Relaxed point defects in MgPdTe (F-43m)

Each is one defect in a periodic cell, named by the atoms that it adds and removes. Nearby atoms may have rearranged, and its site needn't be the most stable one. Unless it was free, the lattice is the bulk crystal's, which may come from another functional.

One Mg vacancy (Mg15Pd16Te16), relaxed in r2SCAN:
47
Lattice="-6.3609 6.3609 -6.3609 6.3609 6.3609 -6.3609 6.3609 -6.3609 -6.3609" pbc="T T T"
Pd 4.758 1.603 -14.31
Pd 1.603 4.758 -14.31
Mg 3.172 0.014 -12.707
Te 6.347 0.014 -12.708
Mg 0.014 3.172 -12.707
Te 3.18 3.18 -12.686
Mg 6.346 3.189 -12.707
Te 0.014 6.347 -12.708
Mg 3.189 6.346 -12.707
Pd 1.535 1.535 -11.187
Pd 4.826 4.826 -11.187
Pd 4.758 -1.588 -11.119
Pd 7.949 1.603 -11.119
Pd -1.588 4.758 -11.119
Pd 1.603 7.949 -11.119
Mg 0.014 0.014 -9.55
Mg 6.346 6.346 -9.55
Te 3.18 0.036 -9.541
Mg 6.346 0.014 -9.532
Te 9.541 0 -9.541
Te 0.036 3.18 -9.541
Te 6.325 3.18 -9.541
Mg 0.014 6.346 -9.532
Te 3.18 6.325 -9.541
Te 0 9.541 -9.541
Pd 1.603 -1.588 -7.963
Pd -1.588 1.603 -7.963
Pd 7.949 4.758 -7.963
Pd 4.758 7.949 -7.963
Pd 4.826 1.535 -7.896
Pd 1.535 4.826 -7.896
Te 3.18 -3.18 -6.361
Te 0.014 0.014 -6.375
Mg 3.189 0.014 -6.375
Te -3.18 3.18 -6.361
Mg 0.014 3.189 -6.375
Te 3.18 3.18 -6.397
Mg 6.346 3.172 -6.375
Mg 3.172 6.346 -6.375
Te 6.347 6.347 -6.375
Pd 1.603 1.603 -4.772
Pd 4.758 4.758 -4.772
Mg 3.18 -3.18 -3.18
Te 3.18 0 -3.18
Mg -3.18 3.18 -3.18
Te 0 3.18 -3.18
Mg 3.18 3.18 -3.18
